Relaxed point defects in TeSn2I6Cd2 (P-3m1)

Each is one defect in a periodic cell, named by the atoms that it adds and removes. Nearby atoms may have rearranged, and its site needn't be the most stable one. Unless it was free, the lattice is the bulk crystal's, which may come from another functional.

One interstitial H atom (Cd14HI42Sn14Te7, charge +1), loosely relaxed in r2SCAN+rVV10:
78
Lattice="8.6859 7.5222 0 10.8573 -3.7611 0 -4.3429 0 -24.5605" pbc="T T T"
Te 15.176 3.767 -24.557
Te -0.019 0.004 -24.516
Te 4.342 0.008 -24.538
Te 8.679 0.005 -24.545
Te 10.86 3.746 -24.523
Sn 2.155 -1.244 -22.65
Sn 6.504 -1.229 -22.644
Sn -0.035 2.516 -22.643
Sn 4.317 2.503 -22.585
Sn 8.688 2.512 -22.633
Sn 13.013 2.537 -22.595
Sn 6.513 6.288 -22.617
I 4.337 -2.515 -20.715
I -2.174 1.269 -20.714
I 2.192 1.286 -20.711
I 6.503 1.272 -20.708
I 10.842 1.276 -20.711
I 4.329 5.025 -20.699
I 8.669 5.052 -20.719
I 2.181 -1.249 -17.359
I 6.519 -1.247 -17.361
I 0.007 2.516 -17.364
I 4.348 2.511 -17.357
I 8.697 2.518 -17.36
I 13.036 2.514 -17.353
I 6.522 6.274 -17.362
Cd 0.001 0.004 -15.677
Cd 4.342 0.003 -15.673
Cd 8.687 0 -15.678
Cd 2.174 3.764 -15.667
Cd 6.516 3.761 -15.675
Cd 10.859 3.762 -15.667
Cd 15.206 3.762 -15.674
I 8.681 -2.506 -13.991
I 6.509 1.248 -13.992
I 10.848 1.246 -13.984
I 2.16 1.256 -13.985
I 4.35 5.017 -13.984
I 8.675 5.015 -13.989
I 13.032 5.012 -13.992
I 2.228 -1.276 -10.684
I 6.507 -1.23 -10.57
I 4.296 2.539 -10.594
I 12.974 2.489 -10.624
I 8.626 2.56 -10.616
I 10.779 -1.263 -10.531
I 6.483 6.347 -10.537
Cd 0.141 -0.083 -9.038
Cd 4.322 0.03 -8.929
Cd 12.985 0.007 -8.896
Cd 8.624 0.106 -8.915
Cd 6.451 3.804 -8.913
Cd 10.815 3.752 -8.949
Cd 15.074 3.762 -8.94
I 2.118 1.238 -7.224
I 6.455 1.309 -7.217
I 10.803 1.274 -7.213
I 15.132 1.286 -7.212
I 12.949 5.023 -7.243
I 8.659 5.052 -7.247
I 8.579 -2.458 -7.131
H 7.537 -1.861 -5.483
I 6.558 -1.295 -4.093
I 10.856 -1.291 -3.82
I 4.34 2.5 -3.816
I 8.663 2.495 -3.814
I 13 2.506 -3.817
I 17.367 2.501 -3.83
I 10.869 6.245 -3.819
Sn 2.181 1.241 -1.885
Sn 10.853 1.232 -1.9
Sn 15.189 1.248 -1.901
Sn 8.691 5.017 -1.914
Sn 8.724 -2.541 -1.841
Sn 6.529 1.316 -1.819
Sn 12.975 4.958 -1.819
Te 6.515 3.74 -0.019
Te 10.878 3.773 -0.031

One interstitial H atom (Cd14HI42Sn14Te7, charge -1), loosely relaxed in r2SCAN+rVV10:
78
Lattice="8.6859 7.5222 0 10.8573 -3.7611 0 -4.3429 0 -24.5605" pbc="T T T"
Te -0.01 -0.025 -24.139
Sn 4.359 2.531 -22.765
Sn 12.987 2.508 -22.776
Sn 6.487 -1.277 -22.726
Sn 8.699 2.488 -22.746
Sn 2.211 -1.261 -22.52
Sn -0.005 2.521 -22.523
Sn 6.458 6.218 -22.523
I 6.511 1.243 -20.788
I 4.454 -2.591 -20.68
I 8.644 -2.482 -20.661
I 2.21 1.281 -20.656
I 10.835 1.382 -20.682
I 4.227 4.939 -20.687
I 8.677 4.973 -20.664
I 2.184 -1.258 -17.357
I 0.003 2.52 -17.358
I 8.686 2.507 -17.35
I 6.51 6.271 -17.359
I 6.515 -1.24 -17.35
I 4.359 2.503 -17.347
I 13.034 2.513 -17.342
Cd -0.001 -0.001 -15.693
Cd 4.342 0.001 -15.676
Cd 8.686 0.003 -15.68
Cd 2.174 3.76 -15.682
Cd 6.517 3.76 -15.677
Cd 10.858 3.761 -15.677
Cd 15.199 3.764 -15.679
I 8.682 -2.508 -13.984
I 2.161 1.247 -13.979
I 6.511 1.249 -13.973
I 10.855 1.252 -13.977
I 4.34 5.01 -13.977
I 8.684 5.01 -13.979
I 13.028 5.015 -13.972
I 2.177 -1.261 -10.59
I 6.523 -1.253 -10.583
I 10.867 -1.249 -10.595
I 4.343 2.504 -10.589
I 8.695 2.497 -10.592
I 13.031 2.508 -10.589
I 6.517 6.268 -10.598
Cd 0.008 -0.013 -8.908
Cd 4.343 -0.007 -8.883
Cd 8.693 -0.004 -8.881
Cd 13.023 -0.001 -8.882
Cd 6.507 3.749 -8.906
Cd 10.858 3.744 -8.885
Cd 15.206 3.76 -8.892
I 8.721 -2.535 -7.23
I 2.166 1.242 -7.216
I 6.507 1.24 -7.211
I 10.85 1.243 -7.191
I 15.197 1.261 -7.229
I 8.658 4.98 -7.236
I 13.023 4.999 -7.212
I 6.707 -1.396 -3.978
I 10.64 6.138 -3.991
I 4.32 2.677 -3.939
I 10.967 -1.304 -3.781
I 8.617 2.367 -3.78
I 12.988 2.533 -3.807
I 6.503 6.212 -3.834
H 4.325 -0.079 -2.49
Sn 13.027 5.416 -2.126
Sn 2.499 1.054 -1.987
Sn 6.228 1.058 -1.968
Sn 8.812 -2.562 -1.87
Sn 10.874 1.225 -1.852
Sn 15.141 1.348 -1.861
Sn 8.621 4.884 -1.861
Te 13.06 -0.076 -0.009
Te 8.625 -0.03 -0.029
Te 6.432 3.681 -0.029
Te 10.885 3.799 -0.013
Te 15.181 3.864 -0.017
Te 8.763 7.453 -0.023

One interstitial H atom (Cd14HI42Sn14Te7, atomic moments summing to 0.5 μB), loosely relaxed in r2SCAN+rVV10:
78
Lattice="8.6859 7.5222 0 10.8573 -3.7611 0 -4.3429 0 -24.5605" pbc="T T T"
Te 4.339 0.027 -24.507
Te 8.665 0.014 -24.536
Te 10.841 3.757 -24.506
Te -0.083 0.035 -24.414
Sn 12.995 2.47 -22.65
Sn 4.366 2.561 -22.668
Sn 2.173 -1.226 -22.615
Sn 6.489 -1.238 -22.63
Sn 8.658 2.519 -22.638
Sn -0.015 2.565 -22.609
Sn 6.46 6.274 -22.552
I 4.327 -2.486 -20.706
I 8.668 -2.468 -20.681
I 2.176 1.299 -20.713
I 6.485 1.267 -20.695
I 10.82 1.329 -20.67
I 8.644 5.061 -20.694
I 4.282 5.031 -20.645
I 2.169 -1.244 -17.347
I 6.513 -1.241 -17.345
I 0.003 2.522 -17.347
I 4.343 2.512 -17.344
I 8.681 2.527 -17.343
I 13.03 2.524 -17.341
I 6.51 6.278 -17.343
Cd -0.006 0.007 -15.677
Cd 4.336 0.006 -15.669
Cd 8.68 0.009 -15.675
Cd 2.168 3.766 -15.671
Cd 6.507 3.765 -15.669
Cd 10.855 3.77 -15.668
Cd 15.196 3.769 -15.67
I 8.676 -2.5 -13.994
I 2.155 1.251 -13.989
I 6.502 1.256 -13.99
I 10.842 1.26 -13.997
I 4.327 5.016 -13.99
I 8.674 5.021 -13.992
I 13.021 5.02 -13.985
I 2.184 -1.267 -10.632
I 6.501 -1.24 -10.587
I 10.87 -1.22 -10.636
I 4.313 2.53 -10.584
I 8.662 2.533 -10.608
I 12.99 2.498 -10.6
I 6.479 6.246 -10.645
Cd 0.042 -0.034 -9.013
Cd 8.683 0.035 -8.959
Cd 15.159 3.741 -8.957
Cd 4.328 0.023 -8.913
Cd 12.998 -0.005 -8.889
Cd 10.822 3.744 -8.91
Cd 6.483 3.794 -8.909
I 8.742 -2.551 -7.309
I 6.51 1.271 -7.253
I 13.005 5.004 -7.266
I 2.167 1.238 -7.235
I 10.815 1.239 -7.223
I 15.162 1.276 -7.223
I 8.682 5.005 -7.233
H 7.397 -1.806 -5.687
I 6.6 -1.314 -4.225
I 10.848 -1.27 -3.796
I 8.629 2.448 -3.791
I 4.344 2.485 -3.791
I 13.022 2.537 -3.782
I 17.361 2.518 -3.81
I 10.871 6.251 -3.793
Sn 15.191 1.245 -1.885
Sn 2.159 1.252 -1.879
Sn 10.864 1.294 -1.899
Sn 8.677 4.969 -1.91
Sn 8.707 -2.521 -1.801
Sn 6.422 1.077 -1.807
Sn 13.12 5.152 -1.818
Te 6.498 3.708 -0.004
Te 10.891 3.826 -0.008
Te 19.5 3.759 -0.006
